Relaxed surfaces of Mg20Sb13 (R-3m)

Miller indices refer to the conventional cell with roughly a = 9.2 Å, c = 81.9 Å. A slab's termination, or an adsorbate's site, needn't be the most stable one. Unless it was free, the lattice is the bulk crystal's, which may come from another functional.

A (2 1 -3 10) slab (160 Mg and 104 Sb atoms), relaxed in r2SCAN+rVV10 with the first 104 atoms held:
264
Lattice="23.8022 0 0 3.4003 29.4163 0 0 0 27.1627" pbc="T T F"
Mg 9.979 10.21 11.312
Sb 17.002 14.388 11.267
Mg 20.82 21.542 11.345
Mg 14.712 12.799 11.362
Sb 23.782 10.984 11.455
Mg 15.475 19.024 11.495
Sb 5.921 20.895 11.56
Sb 17.862 20.906 11.593
Mg 8.501 22.059 11.675
Mg 13.601 24.274 11.932
Sb 9.346 28.705 11.911
Sb 21.267 28.711 11.927
Mg 20.402 0.444 12.037
Mg 25.448 24.139 12.047
Mg 6.797 26.977 12.021
Mg 18.702 26.995 12.01
Mg 8.5 0.398 12.055
Sb 4.224 25.155 12.06
Sb 16.23 25.186 12.146
Sb 9.272 7.178 12.241
Mg 1.7 2.503 12.35
Mg 13.602 2.55 12.332
Sb 21.278 7.209 12.326
Mg 23.857 8.225 12.34
Mg 6.801 5.369 12.377
Mg 18.705 5.387 12.366
Sb 4.236 3.654 12.46
Sb 16.156 3.659 12.476
Mg 11.901 8.09 12.455
Mg 17.002 10.305 12.712
Sb 7.641 11.458 12.794
Sb 19.582 11.469 12.826
Mg 10.027 13.34 12.892
Sb 25.522 21.38 12.932
Mg 4.682 10.822 13.041
Mg 10.79 19.565 13.025
Sb 8.501 17.976 13.12
Mg 15.524 22.154 13.075
Mg 23.039 19.666 13.309
Mg 9.324 24.583 13.301
Sb 5.1 29.13 13.337
Sb 16.992 29.205 13.323
Mg 4.252 0.889 13.442
Mg 16.151 0.889 13.44
Mg 12.542 10.951 13.404
Mg 18.702 22.943 13.445
Mg 21.334 24.614 13.39
Mg 14.449 27.465 13.4
Mg 26.358 27.467 13.406
Sb 13.601 19.742 13.536
Sb 23.802 25.838 13.461
Sb 5.153 7.655 13.586
Sb 3.4 13.605 13.626
Sb 11.849 25.692 13.577
Mg 9.349 3.041 13.721
Mg 21.253 3.042 13.723
Sb 17.002 7.509 13.702
Mg 22.102 10.404 13.718
Sb 23.812 4.142 13.84
Sb 11.901 4.216 13.826
Mg 2.552 5.882 13.763
Mg 14.446 5.88 13.757
Mg 19.47 8.733 13.772
Mg 4.46 22.396 13.759
Mg 7.678 8.764 13.861
Mg 17.765 13.681 13.854
Sb 8.501 15.371 14.043
Mg 1.478 11.193 14.088
Mg 6.211 13.781 14.138
Mg 12.32 22.524 14.121
Sb 15.282 11.966 14.231
Mg 6.974 20.007 14.271
Sb 21.222 21.877 14.336
Sb 9.361 21.889 14.369
Mg 23.802 23.042 14.451
Sb 9.366 0.277 14.703
Sb 21.247 0.271 14.687
Mg 5.1 25.257 14.708
Mg 11.901 1.427 14.813
Mg 23.801 1.381 14.831
Mg 16.947 25.121 14.823
Sb 19.526 26.138 14.836
Mg 10.201 27.978 14.786
Mg 22.098 27.96 14.797
Sb 7.729 26.168 14.922
Sb 24.573 8.161 15.017
Mg 5.102 3.532 15.108
Mg 17.002 3.486 15.126
Mg 10.205 6.37 15.142
Sb 12.777 8.191 15.102
Mg 15.356 9.208 15.116
Sb 19.537 4.636 15.236
Mg 22.102 6.352 15.153
Mg 3.4 9.073 15.231
Sb 7.656 4.642 15.252
Mg 8.501 11.287 15.488
Sb 22.942 12.441 15.57
Sb 11.081 12.452 15.602
Mg 25.329 14.323 15.668
Sb 17.021 22.363 15.708
Mg 19.983 11.805 15.817
Mg 26.092 20.548 15.801
Sb 23.802 18.959 15.896
Mg 7.023 23.137 15.851
Mg 9.982 8.143 7.143
Sb 24.688 9.21 7.099
Mg 21.995 8.512 7.36
Sb 12.607 9.236 7.392
Sb 9.839 5.379 7.788
Sb 21.753 5.688 7.917
Mg 2.556 11.46 7.889
Mg 2.602 1.018 8.144
Sb 5.219 2.07 8.126
Sb 17.159 2.052 8.121
Mg 24.356 6.66 8.258
Mg 5.756 8.939 8.301
Mg 14.626 0.9 8.355
Sb 20.349 10.59 8.375
Mg 19.193 4.148 8.495
Mg 14.907 8.053 8.542
Mg 10.933 11.22 8.52
Sb 25.051 13.732 8.477
Mg 7.319 4.085 8.552
Mg 12.103 6.68 8.56
Mg 18.005 9.198 8.633
Sb 8.403 9.955 8.602
Mg 23.314 11.528 8.592
Sb 5.871 27.674 8.878
Sb 17.493 6.446 8.957
Sb 17.869 27.572 9.085
Mg 20.555 28.515 9.147
Sb 5.694 6.295 9.202
Sb 25.307 23.656 9.19
Sb 13.117 24.164 9.22
Mg 22.627 24.642 9.187
Mg 8.342 28.836 9.317
Mg 10.565 23.176 9.448
Mg 8.432 7.086 9.547
Mg 10.264 1.567 9.578
Mg 22.242 1.666 9.611
Sb 12.789 2.644 9.574
Sb 0.948 2.759 9.564
Mg 3.357 26.219 9.557
Mg 15.229 26.205 9.631
Mg 15.412 4.018 9.68
Mg 3.642 4.106 9.667
Mg 20.222 7.15 9.69
Mg 1.587 9.197 9.865
Sb 15.922 10.401 10.034
Sb 4.182 10.457 10.133
Sb 10.418 20.483 10.142
Mg 18.518 12.226 10.243
Sb 17.051 17.04 10.188
Sb 13.481 28.314 10.318
Mg 13.042 9.875 10.375
Mg 23.971 21.391 10.416
Sb 25.565 28.415 10.388
Mg 17.776 23.427 10.509
Sb 22.185 19.243 10.649
Sb 8.62 24.865 10.56
Mg 23.136 27.012 10.62
Mg 4.423 29.345 10.595
Mg 16.192 29.259 10.632
Mg 8.054 19.141 10.712
Mg 3.41 22.081 10.694
Mg 6.153 23.682 10.738
Mg 11.436 26.225 10.732
Mg 17.776 1.953 10.833
Mg 22.863 4.964 10.788
Sb 13.665 6.44 10.796
Sb 1.625 6.459 10.842
Sb 11.845 12.673 10.793
Sb 20.351 24.341 10.793
Mg 5.883 1.97 10.87
Mg 10.952 4.795 10.926
Mg 2.206 12.859 10.947
Mg 19.337 18.548 10.855
Sb 20.36 3.207 11.019
Mg 4.11 7.681 11.017
Mg 6.839 9.426 11.034
Mg 21.138 9.956 10.978
Sb 8.475 3.136 11.051
Mg 16.163 7.676 11.135
Mg 12.83 21.559 11.208
Mg 4.172 11.788 15.955
Mg 24.64 25.671 16.028
Sb 17.043 0.723 16.143
Sb 5.127 0.795 16.111
Mg 10.163 23.921 16.129
Mg 12.892 25.666 16.145
Mg 14.795 20.488 16.216
Mg 19.666 23.391 16.185
Mg 6.049 28.551 16.236
Mg 7.718 1.96 16.292
Mg 19.628 1.977 16.329
Mg 21.467 14.798 16.308
Sb 15.376 26.888 16.321
Mg 5.565 7.121 16.43
Sb 20.453 9.006 16.369
Mg 10.849 9.665 16.424
Sb 5.156 20.674 16.37
Sb 3.336 26.907 16.367
Mg 17.94 28.383 16.375
Mg 0.809 4.088 16.531
Mg 17.668 6.334 16.543
Mg 13.591 11.265 16.468
Sb 18.619 14.104 16.513
Mg 8.947 14.206 16.45
Mg 12.578 4.002 16.567
Sb 8.382 8.481 16.602
Mg 23.028 9.919 16.653
Mg 16.832 11.956 16.747
Sb 15.239 4.931 16.775
Sb 3.52 5.033 16.845
Mg 3.96 23.471 16.788
Mg 22.285 21.121 16.92
Sb 6.583 12.864 17.021
Sb 23.753 16.307 16.975
Sb 12.82 22.89 17.03
Sb 24.882 22.946 17.129
Mg 15.414 24.149 17.297
Mg 1.773 7.141 17.532
Mg 20.582 26.197 17.472
Mg 13.36 29.241 17.496
Mg 25.392 29.329 17.483
Sb 12.653 1.172 17.599
Sb 0.813 1.286 17.588
Mg 15.162 2.265 17.552
Mg 3.337 2.364 17.584
Mg 13.644 7.128 17.605
Mg 8.57 26.261 17.616
Mg 6.436 10.171 17.714
Mg 8.659 4.511 17.845
Sb 3.885 9.183 17.943
Mg 20.249 4.831 18.015
Mg 18.176 8.704 17.975
Sb 15.496 9.691 17.973
Sb 11.308 27.052 17.961
Sb 22.935 5.775 18.078
Sb 23.31 26.901 18.206
Sb 11.131 5.673 18.285
Mg 22.798 24.149 18.529
Mg 17.49 21.819 18.57
Mg 6.068 22.127 18.643
Sb 8.598 23.391 18.561
Mg 25.896 25.294 18.621
Mg 4.899 26.667 18.603
Mg 9.683 29.262 18.611
Sb 15.752 19.614 18.686
Mg 21.611 29.199 18.668
Mg 22.777 3.03 18.808
Sb 20.454 22.757 18.787
Mg 11.246 24.407 18.862
Mg 16.447 26.687 18.904
Sb 8.383 1.86 19.037
Sb 20.244 1.878 19.042
Mg 10.999 2.913 19.019
Sb 19.051 27.658 19.246
Mg 14.446 21.886 19.273
Sb 7.162 27.967 19.375
Sb 4.395 24.111 19.771
Mg 18.809 24.835 19.803
Mg 7.02 25.204 20.02
Sb 16.115 24.136 20.064

A (11-23) slab (120 Mg and 78 Sb atoms), relaxed in r2SCAN+rVV10 with the first 120 atoms held:
198
Lattice="15.5822 0 0 -2.597 28.0927 0 0 0 30.6942" pbc="T T F"
Mg 7.791 2.844 11.485
Mg -0.006 2.864 11.488
Mg 1.431 16.164 11.6
Sb 3.911 17.924 11.626
Sb 2.597 4.398 11.737
Sb 11.702 17.916 11.678
Sb 10.308 4.572 11.765
Mg 12.985 5.35 11.892
Mg 5.111 5.514 11.918
Mg 11.645 20.79 12.045
Mg 7.791 7.087 12.173
Mg 2.597 7.326 12.212
Mg 3.854 20.767 12.187
Sb 6.452 21.731 12.2
Mg 11.028 7.699 12.273
Mg 6.812 18.504 12.308
Sb -1.339 21.709 12.337
Sb 5.224 8.372 12.382
Mg 1.296 23.429 12.541
Mg 9.087 23.427 12.55
Mg 0.265 10.092 12.661
Sb 12.985 10.096 12.661
Sb 3.888 25.07 12.825
Sb 11.679 25.074 12.799
Sb 2.597 11.602 12.906
Mg -1.299 26.057 12.974
Mg 6.492 26.057 12.97
Sb 2.597 14.33 13.348
Mg 3.896 27.968 13.28
Mg 11.688 27.967 13.284
Sb 1.306 0.862 13.429
Sb 9.097 0.858 13.455
Mg 4.929 15.84 13.593
Sb 7.791 15.836 13.593
Mg 3.898 2.503 13.713
Mg 11.689 2.505 13.704
Sb 6.533 4.223 13.917
Mg 13.964 7.428 13.946
Sb -0.03 17.56 13.872
Mg 9.749 18.233 13.981
Mg 2.597 18.606 14.042
Sb 14.324 4.201 14.054
Mg 1.34 5.165 14.067
Mg 12.985 18.845 14.081
Mg 9.131 5.142 14.21
Mg 0.083 20.418 14.336
Mg 7.791 20.582 14.362
Sb 10.468 21.36 14.489
Sb 2.597 21.534 14.517
Sb 1.283 8.008 14.628
Sb 9.074 8.016 14.576
Mg 3.763 9.768 14.654
Mg 5.2 23.068 14.766
Mg 12.985 23.088 14.769
Mg 6.173 7.251 15.039
Sb 7.791 24.638 15.02
Sb 0.015 24.712 15.032
Mg 11.554 9.695 15.108
Mg 2.597 25.746 15.2
Mg 10.39 25.697 15.192
Mg -0.002 27.608 15.502
Mg 7.791 27.559 15.494
Mg 1.431 15.517 15.586
Sb 12.97 0.5 15.662
Sb 5.194 0.574 15.674
Mg 6.812 17.961 15.655
Mg 0 2.124 15.925
Mg 7.785 2.144 15.929
Mg 9.222 15.443 16.04
Sb 3.911 17.195 16.118
Sb 11.702 17.204 16.066
Sb 10.388 3.678 16.177
Sb 2.517 3.852 16.206
Mg 5.194 4.63 16.332
Mg 12.902 4.794 16.358
Mg 3.854 20.069 16.485
Mg 0 6.367 16.614
Mg 11.645 20.046 16.627
Sb -1.339 21.011 16.64
Mg 10.388 6.606 16.652
Mg 3.236 6.979 16.713
Mg -0.979 17.784 16.748
Sb 13.015 7.652 16.822
Sb 6.452 20.988 16.777
Mg 1.296 22.707 16.991
Mg 9.087 22.708 16.981
Sb 5.194 9.376 17.102
Mg 8.057 9.371 17.101
Sb 3.888 24.354 17.24
Sb 10.388 10.882 17.346
Sb 11.679 24.35 17.265
Mg -1.299 25.337 17.411
Mg 6.492 25.337 17.414
Mg 3.896 27.247 17.724
Mg 11.688 27.248 17.721
Sb 10.388 13.61 17.788
Sb 1.306 0.138 17.895
Sb 9.097 0.142 17.869
Sb 0 15.116 18.033
Mg 12.72 15.12 18.033
Mg 3.898 1.785 18.144
Mg 11.689 1.783 18.153
Sb 7.761 16.839 18.312
Sb 14.324 3.503 18.357
Mg 6.173 6.708 18.386
Mg 1.958 17.512 18.422
Sb 6.533 3.481 18.494
Mg 9.131 4.445 18.507
Mg 10.388 17.886 18.482
Mg 5.194 18.124 18.521
Mg 1.34 4.422 18.65
Mg 7.874 19.698 18.776
Mg 0 19.862 18.803
Sb 2.677 20.639 18.929
Sb 1.283 7.296 19.016
Sb 10.388 20.813 18.957
Sb 9.074 7.288 19.068
Mg 11.554 9.048 19.094
Mg 12.991 22.347 19.206
Mg 5.194 22.368 19.209
Sb 11.724 18.82 6.969
Mg -1.234 19.419 7.706
Mg 12.034 21.513 7.655
Sb -0.862 22.3 7.674
Mg 9.608 16.995 7.806
Sb 3.885 25.746 8.219
Mg 1.548 23.977 8.529
Mg 6.451 26.855 8.617
Mg 6.632 0.504 8.94
Sb 9.159 1.625 8.891
Sb 10.544 14.764 8.986
Mg 12.502 16.763 9.074
Sb -0.016 17.395 9.278
Sb 14.163 4.547 9.469
Sb 7.795 18.561 9.466
Mg 10.591 19.46 9.5
Mg 2.241 18.922 9.632
Sb 3.001 21.659 9.607
Mg 11.693 3.085 9.748
Mg 5.358 19.867 9.848
Sb 10.636 22.42 9.911
Mg 0.88 5.85 9.985
Mg 0.202 21.282 10.01
Sb 1.102 8.625 10.094
Mg 8.164 21.281 10.079
Mg 13.394 23.42 10.165
Mg 5.11 24.121 10.394
Sb 7.774 25.331 10.527
Sb -0.028 25.382 10.506
Mg 2.655 26.417 10.672
Mg 10.302 26.379 10.814
Mg 14.033 8.008 10.922
Mg 3.401 9.992 10.873
Mg 10.394 0.252 11.036
Sb 13.139 1.016 11.034
Mg 2.695 0.078 11.144
Mg 9.377 16.114 11.108
Sb 5.165 1.261 11.157
Mg -1.142 18.714 11.496
Mg 14.127 6.498 19.198
Sb 7.82 23.951 19.537
Mg 3.608 9.098 19.586
Mg 10.29 25.134 19.551
Sb -0.154 24.195 19.66
Mg 2.592 24.959 19.658
Mg 9.584 15.22 19.821
Mg -1.048 17.204 19.772
Mg 0.086 26.925 19.881
Mg 7.733 26.887 20.022
Sb 10.416 27.923 20.188
Sb 2.614 27.974 20.168
Mg 7.875 1.091 20.3
Mg 15.173 1.792 20.529
Mg 4.821 3.931 20.615
Sb 11.883 16.587 20.601
Mg 12.784 3.93 20.684
Mg 12.105 19.362 20.709
Sb 2.349 2.792 20.784
Mg 7.628 5.344 20.847
Mg 1.292 22.126 20.946
Sb 9.984 3.553 21.088
Mg 10.745 6.29 21.062
Mg 2.394 5.751 21.194
Sb 5.19 6.651 21.228
Sb -1.177 20.665 21.226
Sb 13.001 7.817 21.416
Mg 0.483 8.449 21.62
Sb 2.441 10.448 21.708
Sb 3.826 23.586 21.804
Mg 6.354 24.708 21.754
Mg 3.937 26.449 22.078
Mg 11.438 1.235 22.165
Sb 6.504 27.559 22.475
Mg 3.377 8.217 22.888
Sb 13.847 2.912 23.02
Mg 0.951 3.699 23.04
Mg 14.22 5.792 22.988
Sb 1.261 6.392 23.725

A (10-11) slab (80 Mg and 52 Sb atoms), relaxed in r2SCAN+rVV10 with the first 56 atoms held:
132
Lattice="8.9964 0 0 -4.4982 27.8516 0 0 0 29.1683" pbc="T T F"
Sb 4.498 6.374 11.515
Sb 0 6.557 11.578
Mg -2.479 18.023 11.595
Mg 2.479 18.023 11.595
Mg 4.498 2.125 11.913
Mg 0 2.175 11.91
Sb 0 27.031 12.189
Sb 4.498 27.104 12.167
Sb 2.223 10.505 12.447
Sb 6.774 10.505 12.447
Mg 4.498 22.766 12.504
Mg 0 22.939 12.572
Mg 2.321 7.616 12.661
Mg 6.675 7.616 12.661
Sb 4.498 19.894 12.888
Sb 0 18.153 13.02
Sb 2.262 3.288 13.101
Sb 6.734 3.288 13.101
Mg 4.498 12.334 13.299
Mg 2.247 0.368 13.382
Mg 6.749 0.368 13.382
Mg 0 9.328 13.847
Mg -1.695 20.661 13.768
Mg 1.695 20.661 13.768
Sb -2.319 23.849 13.831
Sb 2.319 23.849 13.831
Mg 0 5.048 14.247
Mg 4.498 5.069 14.251
Mg 0 25.688 14.917
Mg 4.498 25.71 14.921
Sb 2.18 6.909 15.337
Sb 6.817 6.909 15.337
Mg 4.498 21.429 15.322
Mg 2.803 10.096 15.4
Mg 6.194 10.096 15.4
Mg 2.247 2.538 15.786
Mg 6.749 2.538 15.786
Mg 0 18.424 15.87
Sb 4.498 12.605 16.148
Sb -2.236 27.469 16.068
Sb 2.236 27.469 16.068
Sb 0 10.864 16.281
Mg -2.177 23.141 16.507
Mg 2.177 23.141 16.507
Mg 4.498 7.818 16.596
Mg 0 7.991 16.664
Sb -2.275 20.253 16.721
Sb 2.275 20.253 16.721
Sb 0 3.654 17.002
Sb 4.498 3.727 16.98
Mg 0 0.731 17.258
Mg 4.498 0.781 17.256
Mg -2.019 12.734 17.574
Mg 2.019 12.734 17.574
Sb 4.498 24.201 17.59
Sb 0 24.384 17.653
Mg -0.002 20.69 7.164
Sb 2.322 6.081 7.384
Sb 6.675 6.08 7.384
Mg 0.003 25.374 7.714
Mg 1.982 8.807 7.774
Mg 7.015 8.806 7.774
Mg 4.494 25.503 7.807
Sb -2.242 27.068 7.847
Sb 2.241 27.078 7.831
Mg 2.23 2.058 7.906
Mg 6.767 2.068 7.898
Sb 4.499 10.055 8.402
Sb 0 10.788 8.404
Mg 0 6.222 8.707
Mg 4.498 7.107 8.67
Mg 4.497 17.882 8.819
Mg -2.071 22.286 8.765
Mg 2.071 22.285 8.762
Sb -2.117 19.475 9.014
Sb 2.115 19.474 9.014
Sb 4.498 2.889 9.189
Sb 0 3.006 9.214
Mg 4.503 0.068 9.493
Mg -0.005 0.177 9.483
Mg 2.462 11.666 9.729
Mg 6.534 11.666 9.729
Sb 4.497 23.5 9.689
Sb 0.001 23.715 9.932
Mg 2.424 4.865 10.084
Mg 6.573 4.865 10.085
Mg 4.497 20.649 10.131
Sb 4.497 13.439 10.679
Mg 0 9.378 10.831
Mg 0 20.234 10.949
Sb 4.499 16.206 10.994
Mg 4.498 9.286 11.139
Mg -2.257 25.357 11.192
Mg 2.257 25.352 11.199
Mg 2.241 5.405 17.969
Mg 6.755 5.401 17.976
Mg 0 21.471 18.03
Mg 4.498 10.524 18.219
Sb 0 14.551 18.174
Mg 4.498 21.379 18.337
Sb 0.001 17.318 18.489
Mg 0.001 10.109 19.038
Mg -2.075 25.892 19.084
Mg 2.074 25.892 19.084
Sb 4.497 7.043 19.237
Mg -2.036 19.092 19.439
Mg 2.036 19.092 19.439
Sb 0.001 7.257 19.48
Mg 0.005 2.729 19.685
Mg 4.494 2.838 19.675
Sb 4.498 0.017 19.979
Sb 4.498 27.751 19.954
Sb 2.383 11.283 20.154
Sb 6.615 11.283 20.154
Mg 0.001 12.876 20.35
Mg 2.428 8.473 20.407
Mg 6.57 8.472 20.403
Mg 0 23.65 20.498
Mg 4.498 24.535 20.462
Sb 4.498 19.969 20.764
Sb 0 20.703 20.767
Mg 2.229 0.838 21.27
Mg 6.767 0.848 21.262
Sb 2.257 3.679 21.338
Sb 6.74 3.69 21.321
Mg 0.004 5.255 21.361
Mg -2.517 21.951 21.394
Mg 2.516 21.951 21.394
Mg 4.495 5.383 21.455
Sb -2.177 24.677 21.785
Sb 2.177 24.676 21.784
Mg 4.5 10.067 22.005

A (21-31) slab (160 Mg and 104 Sb atoms), relaxed in r2SCAN+rVV10 with the first 176 atoms held:
264
Lattice="23.8022 0 0 5.1005 27.7476 0 0 0 30.7012" pbc="T T F"
Mg 9.349 1.193 11.392
Mg 21.253 1.193 11.394
Sb 11.901 11.194 11.53
Sb 14.466 26.009 11.499
Sb 26.347 26.008 11.482
Mg 26.325 21.659 11.571
Mg 11.901 6.389 11.7
Sb 14.422 18.768 11.747
Mg 5.519 19.449 11.736
Mg 14.533 21.662 11.666
Sb 23.812 2.207 11.836
Sb 11.901 2.282 11.845
Sb 26.362 18.769 11.781
Mg 17.002 27.073 11.95
Mg 5.099 27.024 11.953
Mg 14.712 11.209 12.07
Sb 17.002 22.808 12.101
Mg 17.002 19.844 12.206
Sb 5.048 22.634 12.167
Mg 2.552 3.89 12.285
Mg 14.446 3.89 12.278
Sb 17.002 15.515 12.359
Sb 17.002 12.753 12.457
Mg 7.649 24.379 12.531
Mg 19.557 24.379 12.537
Sb 5.153 5.634 12.648
Mg 17.002 8.424 12.61
Sb 17.002 5.46 12.715
Mg 19.291 17.06 12.745
Mg 5.102 1.245 12.863
Mg 17.002 1.196 12.866
Sb 7.641 9.5 13.034
Mg 7.738 17.071 13.046
Sb 22.102 25.986 12.97
Sb 10.191 26.061 12.979
Mg 19.47 6.606 13.149
Mg 4.682 8.819 13.079
Sb 19.582 9.501 13.069
Mg 22.102 21.88 13.116
Mg 7.678 6.61 13.244
Sb 10.221 18.819 13.201
Mg 10.146 21.716 13.185
Sb 7.656 2.26 13.333
Sb 19.537 2.26 13.316
Sb 22.102 17.075 13.286
Mg 12.751 27.075 13.421
Mg 24.654 27.076 13.423
Mg 12.542 8.833 13.464
Sb 12.725 22.682 13.503
Mg 22.102 8.217 13.599
Mg 24.024 19.514 13.57
Sb 24.731 22.685 13.593
Mg 10.205 3.942 13.746
Mg 10.027 11.266 13.692
Mg 22.102 3.921 13.751
Mg 15.298 24.431 14.012
Mg 27.202 24.452 14.007
Mg 15.475 17.107 14.066
Sb 24.573 5.688 14.165
Mg 25.28 8.858 14.189
Mg 27.202 20.155 14.159
Mg 0.848 1.297 14.335
Mg 12.752 1.297 14.337
Sb 12.777 5.691 14.256
Mg 12.96 19.54 14.294
Sb 5.965 26.113 14.442
Sb 17.847 26.112 14.425
Sb 3.4 11.298 14.472
Mg 17.824 21.763 14.514
Mg 3.4 6.493 14.643
Mg 15.356 6.657 14.574
Sb 15.282 9.554 14.557
Mg 6.032 21.766 14.609
Mg 17.765 11.302 14.712
Sb 5.921 18.872 14.69
Sb 17.862 18.873 14.724
Mg 20.82 19.553 14.679
Sb 15.311 2.311 14.779
Sb 3.4 2.387 14.788
Mg 20.401 27.128 14.896
Mg 8.501 27.177 14.893
Mg 6.211 11.313 15.013
Sb 8.501 22.912 15.044
Mg 8.501 19.948 15.148
Sb 20.349 22.739 15.11
Mg 5.945 3.994 15.221
Mg 17.853 3.994 15.227
Sb 8.501 15.62 15.302
Sb 8.501 12.857 15.399
Mg 11.057 24.483 15.48
Mg 22.95 24.483 15.474
Sb 20.454 5.738 15.591
Mg 8.501 8.528 15.553
Sb 8.501 5.564 15.658
Mg 10.79 17.164 15.688
Mg 8.501 1.3 15.809
Mg 20.403 1.349 15.805
Sb 13.601 26.09 15.913
Sb 25.492 26.165 15.922
Mg 19.983 8.923 16.022
Sb 11.081 9.605 16.011
Sb 22.942 9.604 15.977
Mg 23.039 17.175 15.989
Mg 10.969 6.711 16.092
Sb 25.522 18.923 16.144
Mg 25.448 21.82 16.127
Mg 13.601 21.984 16.059
Mg 22.979 6.714 16.187
Sb 13.601 17.179 16.229
Sb 11.036 2.364 16.259
Sb 22.957 2.364 16.276
Mg 4.041 8.937 16.407
Sb 4.224 22.786 16.445
Mg 16.153 27.18 16.366
Mg 28.052 27.18 16.364
Mg 13.601 8.321 16.542
Mg 15.524 19.618 16.513
Sb 16.23 22.789 16.536
Mg 25.329 11.37 16.635
Mg 1.704 4.046 16.689
Mg 13.601 4.025 16.694
Mg 18.702 24.556 16.95
Mg 6.974 17.211 17.009
Mg 6.797 24.535 16.955
Sb 16.073 5.792 17.108
Mg 16.779 8.963 17.132
Mg 18.702 20.26 17.102
Sb 4.277 5.795 17.199
Mg 4.46 19.644 17.237
Mg 4.251 1.401 17.28
Mg 16.15 1.401 17.278
Sb 18.702 11.402 17.415
Sb 9.346 26.217 17.368
Sb 21.267 26.217 17.385
Mg 6.855 6.761 17.517
Sb 6.781 9.658 17.5
Mg 9.324 21.867 17.457
Mg 18.702 6.597 17.585
Sb 21.222 18.976 17.633
Mg 12.32 19.658 17.622
Mg 21.334 21.87 17.552
Sb 6.81 2.416 17.722
Sb 18.702 2.491 17.731
Mg 9.264 11.406 17.655
Sb 9.361 18.977 17.667
Mg 11.9 27.232 17.839
Mg 23.802 27.281 17.836
Mg 21.513 11.417 17.956
Sb 23.802 23.017 17.986
Mg 23.802 20.053 18.091
Sb 11.849 22.843 18.053
Mg 9.353 4.098 18.17
Mg 21.246 4.098 18.164
Sb 23.802 15.724 18.245
Sb 23.802 12.961 18.342
Mg 14.449 24.587 18.417
Mg 26.358 24.587 18.423
Sb 11.954 5.842 18.534
Mg 23.802 8.633 18.496
Sb 23.802 5.669 18.601
Mg 26.092 17.268 18.631
Mg 11.902 1.453 18.748
Mg 23.802 1.404 18.751
Sb 14.441 9.708 18.92
Sb 5.1 26.194 18.856
Sb 16.992 26.27 18.865
Mg 2.468 6.815 19.035
Mg 11.482 9.028 18.965
Sb 2.58 9.709 18.954
Mg 5.1 22.088 19.002
Mg 14.479 6.818 19.13
Sb 2.536 2.468 19.202
Sb 14.456 2.469 19.219
Sb 5.1 17.283 19.172
Mg 7.653 27.284 19.309
Mg 19.551 27.284 19.307
Sb 3.565 18.846 7.121
Mg 27.647 21.642 7.445
Sb 6.558 22.223 7.464
Mg 25.116 17.165 7.816
Mg 6.104 19.484 8.155
Sb 11.029 25.916 8.441
Mg 8.659 24.138 8.515
Mg 6.022 1.13 8.643
Sb 8.58 2.194 8.853
Sb 22.965 18.968 8.948
Mg 20.669 20.618 8.916
Sb 25.636 22.862 9.034
Mg 13.495 27.063 9.113
Mg 25.734 19.891 9.156
Sb 13.324 5.696 9.469
Sb 25.685 15.16 9.513
Mg 3.863 17.159 9.635
Mg 10.876 3.996 9.805
Mg 28.037 24.233 9.922
Sb 6.744 25.829 9.925
Mg 1.736 0.97 10.032
Sb 16.014 9.286 10.034
Mg 23.364 21.547 10.007
Sb 6.902 17.602 10.203
Mg 6.916 22.102 10.163
Sb 4.146 2.246 10.329
Mg 13.228 8.75 10.277
Sb 18.911 18.871 10.3
Sb 21.154 23.215 10.291
Mg 15.723 6.536 10.421
Mg 16.497 17.353 10.41
Sb 9.803 22.137 10.387
Mg 9.345 26.981 10.436
Mg 8.808 19.511 10.842
Mg 7.069 3.83 10.955
Sb 9.233 5.929 11.037
Mg 18.143 10.794 10.963
Mg 24.163 16.93 11.019
Mg 11.784 24.633 11.05
Mg 11.926 20.217 11.34
Mg 23.931 24.408 11.303
Mg 9.938 8.772 11.517
Mg 21.612 19.135 11.52
Mg 19.466 21.381 11.669
Mg 21.338 7.095 19.032
Mg 19.192 9.342 19.181
Mg 7.064 19.705 19.184
Mg 16.873 4.069 19.399
Mg 5.076 8.259 19.362
Mg 5.218 3.844 19.651
Mg 16.641 11.547 19.682
Mg 22.661 17.683 19.738
Sb 7.769 22.548 19.664
Mg 9.932 24.647 19.746
Mg 8.193 8.965 19.859
Mg 7.657 1.496 20.265
Sb 7.199 6.34 20.315
Mg 24.306 11.124 20.291
Mg 25.081 21.941 20.28
Sb 19.65 5.262 20.41
Sb 21.893 9.606 20.401
Mg 3.774 19.727 20.424
Sb 12.856 26.231 20.372
Mg 10.086 6.374 20.538
Sb 10.099 10.875 20.498
Mg 17.439 6.93 20.695
Sb 24.79 19.19 20.667
Mg 15.266 27.507 20.669
Sb 10.258 2.647 20.776
Mg 12.767 4.244 20.779
Mg 6.125 24.48 20.896
Mg 13.139 11.318 21.066
Sb 15.118 13.316 21.188
Sb 27.479 22.78 21.232
Mg 15.07 8.586 21.545
Mg 3.507 1.414 21.588
Sb 15.168 5.615 21.667
Mg 20.134 7.859 21.785
Sb 17.839 9.509 21.753
Sb 8.422 26.282 21.848
Mg 10.98 27.347 22.058
Mg 8.343 4.339 22.186
Sb 5.972 2.56 22.26
Mg 10.898 8.993 22.546
Mg 15.688 11.312 22.886
Sb 10.444 6.253 23.237
Mg 13.156 6.834 23.256
Sb 13.436 9.631 23.581
